Relaxed structures from a DFT study of Te on As's site at the Ga core of the 90° Shockley partial in GaAs (F-43m)

They can include metastable forms and reference structures, such as a clean host or a free molecule. Learned potentials proposed many of the starting structures, and made any amorphous part.

The defect in the dipole's cell (As287Ga288Te, charge +2, net moment 1 μB), relaxed in r2SCAN:
576
Lattice="19.6274 -19.6999 0.0151 21.968 19.6999 -0.0305 0 0 16.0337" pbc="T T T"
Ga 22.709 -15.984 0.008
As 15.678 -13.534 0.01
As 22.616 -13.531 0.006
Ga 17.997 -12.708 0.011
As 10.98 -10.261 0.021
As 17.968 -10.249 0.008
Ga 20.286 -9.43 0.006
As 20.324 -6.972 0.006
As 27.2 -6.985 0
Ga 8.588 -6.159 0.017
Ga 15.707 -6.151 0.003
Ga 29.505 -6.198 0.018
Ga 22.641 -6.147 0.002
As 8.498 -3.695 0.018
As 15.841 -3.692 -0.002
As 22.763 -3.688 0
As 29.562 -3.741 0.012
Ga 3.806 -2.866 0.012
Ga 18.201 -2.868 0.002
Ga 25.084 -2.86 -0.007
As 18.536 -0.423 0.002
Ga 1.098 0.422 0.014
As 35.444 2.824 0.003
As 21.144 2.875 -0.004
As 14.362 3.018 -0.009
Ga 23.476 3.711 -0.007
Ga 37.754 3.71 -0.013
Ga 16.652 3.763 -0.001
As 30.6 6.101 0.03
As 16.713 6.194 0.006
As 23.582 6.164 -0.003
Ga 32.937 6.95 -0.001
Ga 19.009 6.997 -0.003
Ga 25.912 6.973 0.001
As 12.132 9.415 -0.013
As 19.025 9.441 0.002
As 25.944 9.433 -0.002
Ga 14.43 10.208 0.026
Ga 28.27 10.246 0.01
Ga 21.322 10.266 -0.007
As 21.281 12.721 -0.011
As 28.238 12.712 -0.007
Ga 16.688 13.464 -0.01
Ga 23.583 13.542 -0.014
As 23.472 15.998 -0.024
Ga 18.849 16.798 -0.022
As 3.445 -0.414 0.067
Ga 7.715 0.502 0.056
Ga 30.586 3.616 0.084
As 14.404 12.645 0.068
Ga 31.873 -3.016 0.215
Ga 13.947 0.636 0.279
As 32.431 -0.627 0.724
Ga 11.765 0.68 1.441
As 34.724 -0.619 1.739
As 12.274 -3.613 1.904
As 28.789 -0.475 1.947
Ga 24.33 0.43 1.931
As 10.965 2.962 1.908
Ga 8.699 7.018 1.945
As 16.98 -16.817 2.01
Ga 19.28 -15.98 2.013
As 19.166 -13.53 2.011
As 26.036 -13.484 1.992
Ga 14.469 -12.751 2.016
Ga 21.468 -12.706 2.009
As 14.467 -10.269 2.011
As 21.436 -10.254 2.007
As 28.305 -10.253 1.988
Ga 30.614 -9.503 2.001
Ga 9.816 -9.408 2.03
Ga 16.8 -9.438 2.015
Ga 23.736 -9.424 2.007
As 30.605 -7.078 2.008
As 16.843 -6.968 2.021
As 23.767 -6.974 2.006
As 9.829 -6.914 2.019
Ga 19.179 -6.153 2.013
Ga 26.073 -6.17 2.001
Ga 12.187 -6.1 1.962
As 5.024 -3.674 2.022
As 19.309 -3.692 2.019
As 26.165 -3.714 1.998
Ga 35.105 -3.037 2.007
Ga 21.647 -2.855 2.002
Ga 28.47 -2.931 2.012
Ga 14.715 -2.819 1.987
As 21.975 -0.407 1.983
Ga 17.519 0.423 2.035
Ga 39.272 0.432 1.97
As 4.226 2.879 1.998
As 17.721 2.876 2.004
As 24.637 2.875 1.986
Ga 34.153 3.57 2.007
Ga 20.027 3.706 2.003
Ga 27.01 3.67 1.996
Ga 6.466 3.785 1.975
Ga 13.219 3.843 1.972
As 27.087 6.138 1.999
As 34.099 6.07 1.994
As 20.13 6.159 2.002
As 13.272 6.254 2.004
Ga 29.435 6.937 2.04
Ga 15.581 6.994 2.011
Ga 22.439 6.99 2.002
As 15.583 9.426 2.026
As 22.472 9.447 2
As 29.461 9.424 2.014
Ga 17.874 10.244 2.007
Ga 24.787 10.269 2
As 17.833 12.69 2.006
As 24.76 12.731 1.994
Ga 20.118 13.525 1.995
Ga 27.077 13.561 2.001
As 20.006 15.978 1.982
Ga 22.285 16.817 1.979
As 21.964 19.274 1.983
Ga 32.89 -6.301 2.115
Ga 7.343 -2.81 2.063
As 15.225 -0.405 2.078
Ga 4.615 0.433 2.065
As 31.707 2.77 2.137
As 32.854 -3.871 2.24
As 7.008 -0.349 2.204
Ga 31.033 0.396 2.453
As 11.768 -0.381 3.703
Ga 11.167 -2.778 3.931
As 38.075 -0.431 3.91
Ga 27.646 0.406 3.902
Ga 35.69 0.414 3.876
Ga 9.85 3.827 3.941
As 9.843 6.249 3.946
As 20.434 -16.82 4.017
Ga 22.719 -15.982 4.018
As 15.674 -13.545 4.015
As 22.612 -13.535 4.013
Ga 17.994 -12.717 4.014
Ga 24.899 -12.705 4.011
As 10.981 -10.27 4.028
As 17.97 -10.259 4.014
As 24.861 -10.264 4.009
Ga 27.158 -9.473 3.997
Ga 13.306 -9.407 4.011
Ga 20.287 -9.437 4.011
As 20.327 -6.98 4.011
As 27.157 -7.041 4.005
As 13.332 -6.919 3.998
Ga 29.467 -6.332 4.011
Ga 15.686 -6.12 4.024
Ga 22.639 -6.149 4.007
Ga 8.67 -6.024 4.027
As 29.459 -3.918 4
As 36.237 -3.768 4.03
As 15.788 -3.651 4.039
As 22.76 -3.694 4.004
As 8.692 -3.508 4.03
Ga 3.786 -2.882 4.018
Ga 18.171 -2.85 4.021
Ga 25.075 -2.872 3.998
As 3.446 -0.425 4.024
As 25.346 -0.42 3.972
Ga 1.121 0.428 3.997
Ga 20.884 0.427 4.021
As 28.148 2.829 4.024
As 14.29 2.881 3.958
As 21.157 2.877 4.003
As 35.414 2.856 3.994
As 7.57 3.007 3.987
Ga 16.59 3.695 4
Ga 23.49 3.707 3.995
Ga 37.751 3.698 3.976
As 16.684 6.146 4.013
As 23.597 6.167 4
Ga 32.939 6.936 4.008
Ga 12.137 7.029 4.006
Ga 18.986 6.967 4.005
Ga 25.927 6.987 4.001
As 19.013 9.418 4.007
As 12.128 9.452 4.01
As 25.969 9.457 4
Ga 14.44 10.199 4.038
Ga 21.311 10.253 4.004
Ga 28.299 10.292 4.009
As 21.273 12.708 3.999
As 28.304 12.779 3.998
Ga 16.689 13.483 4.018
Ga 23.574 13.531 3.995
As 23.458 15.987 3.984
Ga 18.851 16.818 3.979
As 18.534 -0.407 4.074
Ga 14.083 0.413 4.066
Ga 30.569 3.608 4.132
As 30.595 6.094 4.073
As 14.422 12.626 4.078
Ga 31.668 -3.044 4.243
Ga 8.056 0.624 4.265
As 31.152 -0.64 4.77
Ga 10.314 0.621 5.356
As 28.85 -0.622 5.761
As 34.776 -0.482 5.924
Ga 39.244 0.421 5.924
As 10.942 2.938 5.913
As 16.956 -16.825 6.014
Ga 19.265 -15.991 6.018
As 19.156 -13.538 6.021
As 26.04 -13.493 6.024
Ga 14.507 -12.709 6.02
Ga 21.46 -12.716 6.019
As 21.428 -10.262 6.018
As 28.306 -10.25 6.003
As 14.486 -10.243 6.01
Ga 30.609 -9.477 6.031
Ga 9.816 -9.405 6.031
Ga 16.815 -9.427 6.017
Ga 23.727 -9.434 6.01
As 16.856 -6.967 6.014
As 23.753 -6.987 6.013
As 30.603 -7.05 6.039
As 9.828 -6.91 6.03
Ga 19.189 -6.152 6.015
Ga 26.058 -6.199 6.01
Ga 12.174 -6.07 6.013
As 26.126 -3.754 6.011
As 5.001 -3.699 6.014
As 19.319 -3.696 6.013
As 12.232 -3.577 6.012
Ga 28.425 -3.026 5.986
Ga 21.656 -2.86 6.011
Ga 35.079 -2.945 6.017
Ga 7.31 -2.826 6.017
As 21.988 -0.414 6.019
Ga 4.481 0.44 6.046
Ga 24.308 0.442 5.998
As 4.228 2.891 6.009
As 17.699 2.871 6.01
As 24.621 2.885 6.008
Ga 13.234 3.732 5.966
Ga 20.02 3.696 6.004
Ga 26.978 3.699 6.001
Ga 34.233 3.687 6.037
Ga 6.491 3.772 6.018
As 34.153 6.149 6.011
As 13.257 6.174 5.992
As 20.125 6.152 6.009
As 27.077 6.16 6.013
Ga 8.703 7.016 5.967
Ga 15.558 6.967 6.017
Ga 22.438 6.98 6.004
Ga 29.42 6.968 6.048
As 15.575 9.406 6.039
As 22.47 9.438 6.006
As 29.456 9.446 6.022
Ga 17.871 10.224 6.011
Ga 24.786 10.257 6.004
As 17.84 12.668 6.009
As 24.753 12.718 5.998
Ga 20.117 13.529 6.001
Ga 27.069 13.542 5.997
As 20.006 15.987 5.987
Ga 22.287 16.825 5.987
As 21.971 19.284 5.96
Ga 32.899 -6.289 6.092
Ga 14.645 -2.794 6.061
As 6.78 -0.406 6.093
Ga 17.353 0.429 6.07
As 32.867 -3.857 6.172
As 14.954 -0.342 6.2
As 31.907 2.822 6.151
Ga 32.55 0.441 6.459
As 10.196 -0.399 7.67
Ga 10.827 -2.798 7.923
As 25.506 -0.419 7.939
Ga 27.9 0.419 7.897
Ga 35.928 0.39 7.879
Ga 9.869 3.786 7.931
As 20.426 -16.822 8.022
Ga 22.712 -15.984 8.024
As 15.678 -13.535 8.027
As 22.617 -13.53 8.021
Ga 17.997 -12.709 8.027
Ga 24.895 -12.665 8.012
As 10.98 -10.257 8.039
As 17.968 -10.249 8.025
As 24.874 -10.225 8.014
Ga 13.313 -9.427 8.016
Ga 20.286 -9.431 8.023
Ga 27.178 -9.427 8.004
As 13.356 -6.951 7.994
As 20.325 -6.972 8.024
As 27.2 -6.982 8.016
Ga 29.505 -6.197 8.035
Ga 8.596 -6.127 8.034
Ga 15.704 -6.147 8.02
Ga 22.641 -6.147 8.02
As 36.228 -3.795 8.004
As 8.507 -3.661 8.035
As 15.831 -3.688 8.018
As 22.764 -3.688 8.019
As 29.562 -3.741 8.029
Ga 3.808 -2.868 8.028
Ga 18.193 -2.869 8.02
Ga 25.085 -2.86 8.01
As 18.537 -0.425 8.02
As 38.224 -0.438 7.962
Ga 1.102 0.423 8.025
Ga 20.861 0.429 8.003
As 35.443 2.824 8.019
As 7.621 2.899 8.001
As 21.143 2.875 8.012
As 28.185 2.857 7.982
As 14.349 3.01 8.008
Ga 23.477 3.712 8.009
Ga 37.753 3.709 8.003
Ga 16.646 3.755 8.014
As 30.601 6.103 8.047
As 9.838 6.214 7.963
As 16.709 6.188 8.021
As 23.583 6.166 8.014
Ga 12.137 6.989 7.994
Ga 19.006 6.994 8.014
Ga 25.914 6.976 8.018
Ga 32.937 6.952 8.016
As 12.132 9.416 8.004
As 19.023 9.44 8.019
As 25.948 9.438 8.015
Ga 14.43 10.209 8.043
Ga 21.321 10.266 8.01
Ga 28.273 10.256 8.026
As 21.281 12.721 8.006
As 28.247 12.724 8.011
Ga 16.688 13.464 8.007
Ga 23.584 13.542 8.003
As 23.473 15.999 7.993
Ga 18.849 16.798 7.995
As 3.452 -0.415 8.075
Ga 7.897 0.434 8.084
Ga 30.586 3.617 8.101
As 14.404 12.646 8.085
Ga 31.873 -3.016 8.232
Ga 13.914 0.627 8.253
As 32.43 -0.627 8.741
Ga 11.628 0.616 9.341
As 34.724 -0.618 9.756
As 12.24 -3.585 9.879
Ga 24.329 0.43 9.949
As 10.962 2.936 9.918
As 16.979 -16.817 10.025
Ga 19.28 -15.981 10.029
As 19.166 -13.53 10.027
As 26.035 -13.487 10.001
Ga 14.47 -12.752 10.031
Ga 21.468 -12.707 10.024
As 14.468 -10.27 10.024
As 21.436 -10.254 10.023
As 28.302 -10.246 10.003
Ga 30.614 -9.502 10.017
Ga 9.815 -9.401 10.046
Ga 16.8 -9.437 10.032
Ga 23.736 -9.424 10.021
As 30.605 -7.077 10.024
As 16.842 -6.967 10.037
As 23.767 -6.974 10.022
As 9.827 -6.906 10.033
Ga 19.179 -6.153 10.029
Ga 26.073 -6.17 10.018
Ga 12.177 -6.072 9.963
As 5.02 -3.673 10.041
As 19.307 -3.692 10.035
As 26.166 -3.714 10.015
Ga 35.106 -3.037 10.024
Ga 21.645 -2.855 10.019
Ga 28.47 -2.931 10.03
Ga 14.679 -2.822 9.999
As 28.79 -0.475 9.965
As 21.972 -0.408 10.002
Ga 17.494 0.426 10.036
Ga 39.271 0.432 9.982
As 4.225 2.881 10.012
As 17.716 2.877 10.019
As 24.637 2.875 10.003
Ga 34.153 3.57 10.024
Ga 20.025 3.706 10.018
Ga 27.01 3.67 10.013
Ga 6.468 3.78 9.969
Ga 13.209 3.829 9.991
As 27.088 6.139 10.016
As 34.1 6.07 10.01
As 13.268 6.243 10.019
As 20.128 6.158 10.019
Ga 8.693 7.029 9.956
Ga 15.577 6.989 10.027
Ga 22.438 6.99 10.018
As 15.581 9.422 10.042
As 22.472 9.447 10.017
As 29.461 9.428 10.03
Ga 17.872 10.242 10.024
Ga 24.787 10.269 10.017
As 17.832 12.689 10.023
As 24.76 12.731 10.011
Ga 20.117 13.524 10.012
Ga 27.076 13.563 10.016
As 20.005 15.977 9.999
Ga 22.284 16.816 9.995
As 21.961 19.273 9.991
Ga 32.891 -6.301 10.132
Ga 7.336 -2.802 10.074
As 15.19 -0.402 10.078
Ga 4.618 0.435 10.069
Ga 29.435 6.939 10.057
As 6.999 -0.346 10.198
As 31.708 2.77 10.153
As 32.854 -3.871 10.256
Ga 31.034 0.396 10.47
As 11.806 -0.397 11.632
Ga 11.166 -2.78 11.93
As 38.077 -0.43 11.927
Ga 27.646 0.406 11.919
Ga 35.691 0.414 11.893
Ga 9.84 3.846 11.936
As 20.43 -16.821 12.031
Ga 22.714 -15.982 12.032
As 15.675 -13.545 12.031
As 22.61 -13.535 12.029
Ga 17.995 -12.717 12.03
Ga 24.896 -12.703 12.019
As 10.981 -10.271 12.042
As 17.97 -10.259 12.03
As 24.86 -10.262 12.023
Ga 27.157 -9.472 12.015
Ga 13.306 -9.408 12.02
Ga 20.288 -9.438 12.028
As 20.327 -6.981 12.028
As 27.157 -7.04 12.023
As 13.331 -6.919 11.994
Ga 29.467 -6.332 12.028
Ga 15.684 -6.118 12.037
Ga 22.64 -6.15 12.024
Ga 8.669 -6.021 12.043
As 29.46 -3.918 12.018
As 36.237 -3.768 12.047
As 22.76 -3.695 12.02
As 15.781 -3.646 12.046
As 8.69 -3.503 12.043
Ga 3.781 -2.88 12.033
Ga 25.075 -2.873 12.015
Ga 18.165 -2.849 12.034
As 3.43 -0.424 12.023
As 25.346 -0.421 11.989
Ga 1.112 0.426 12.006
Ga 20.867 0.427 12.033
As 28.148 2.828 12.04
As 14.293 2.884 11.973
As 21.153 2.876 12.018
As 35.415 2.856 12.011
As 7.554 3.036 11.999
Ga 16.592 3.696 12.02
Ga 23.488 3.706 12.011
Ga 37.751 3.698 11.993
As 16.683 6.146 12.029
As 23.595 6.166 12.016
As 9.841 6.263 11.954
Ga 32.939 6.936 12.024
Ga 12.139 7.03 12.019
Ga 18.985 6.967 12.022
Ga 25.926 6.986 12.017
As 19.012 9.417 12.023
As 12.129 9.452 12.026
As 25.968 9.456 12.017
Ga 21.31 10.252 12.021
Ga 28.299 10.293 12.026
As 21.272 12.707 12.016
As 28.303 12.78 12.015
Ga 16.69 13.483 12.035
Ga 23.572 13.53 12.012
As 23.455 15.985 12.003
Ga 18.851 16.818 11.995
As 18.508 -0.404 12.085
Ga 14.079 0.422 12.077
Ga 30.569 3.608 12.149
As 30.595 6.094 12.089
Ga 14.441 10.199 12.054
As 14.423 12.626 12.095
Ga 31.669 -3.043 12.26
Ga 7.99 0.645 12.253
As 31.153 -0.64 12.788
Ga 10.281 0.716 13.108
As 28.85 -0.622 13.778
As 34.778 -0.482 13.942
Ga 39.245 0.421 13.942
As 10.942 2.95 13.906
As 16.956 -16.825 14.032
Ga 19.264 -15.992 14.035
As 19.156 -13.538 14.038
As 26.033 -13.476 14.038
Ga 14.507 -12.708 14.035
Ga 21.461 -12.716 14.036
As 21.428 -10.262 14.035
As 28.307 -10.252 14.02
As 14.485 -10.241 14.024
Ga 30.609 -9.477 14.047
Ga 9.816 -9.412 14.045
Ga 16.815 -9.427 14.032
Ga 23.727 -9.436 14.027
As 16.855 -6.966 14.027
As 23.753 -6.988 14.03
As 9.827 -6.918 14.043
Ga 19.189 -6.151 14.03
Ga 26.059 -6.2 14.028
Ga 12.182 -6.099 14.016
As 26.126 -3.754 14.028
As 5 -3.701 14.032
As 19.318 -3.695 14.025
As 12.252 -3.608 13.999
Ga 28.426 -3.026 14.003
Ga 21.654 -2.861 14.026
Ga 35.079 -2.945 14.034
Ga 7.308 -2.827 14.026
As 21.98 -0.414 14.03
Ga 24.303 0.441 14.011
As 4.216 2.887 14.024
As 17.699 2.87 14.029
As 24.619 2.884 14.024
Ga 13.242 3.731 13.982
Ga 20.02 3.694 14.021
Ga 26.976 3.698 14.017
Ga 6.462 3.795 14.019
As 34.154 6.149 14.027
As 13.257 6.174 14.008
As 20.124 6.151 14.025
As 27.075 6.158 14.029
Ga 8.702 7.014 13.983
Ga 15.559 6.967 14.035
Ga 22.437 6.978 14.02
As 22.469 9.436 14.022
As 29.454 9.442 14.038
Ga 17.871 10.224 14.028
Ga 24.785 10.255 14.02
As 17.84 12.668 14.026
As 24.751 12.716 14.015
Ga 20.117 13.529 14.018
Ga 27.066 13.539 14.012
As 20.005 15.987 14.004
Ga 22.285 16.825 14.005
As 21.971 19.285 13.978
As 30.603 -7.05 14.055
Ga 32.899 -6.289 14.109
Ga 14.659 -2.792 14.078
As 6.735 -0.401 14.078
Ga 4.445 0.428 14.053
Ga 17.335 0.427 14.092
Ga 34.234 3.687 14.053
Ga 29.419 6.965 14.065
As 15.575 9.406 14.055
As 32.867 -3.857 14.189
As 14.935 -0.338 14.221
As 31.907 2.822 14.167
Ga 32.552 0.441 14.476
Te 10.203 -0.414 15.628
Ga 27.898 0.418 15.912
Ga 35.93 0.39 15.898
Ga 9.869 3.774 15.938
As 20.424 -16.822 16.041
Ga 24.893 -12.663 16.035
As 24.874 -10.225 16.034
Ga 13.314 -9.432 16.033
Ga 27.179 -9.43 16.024
As 13.358 -6.957 16.011
As 36.228 -3.795 16.021
Ga 10.873 -3.024 15.965
As 25.504 -0.419 15.953
As 38.227 -0.438 15.981
Ga 20.859 0.428 16.018
As 7.599 2.948 16.011
As 28.184 2.857 15.998
As 9.839 6.206 15.978
Ga 12.138 6.988 16.01
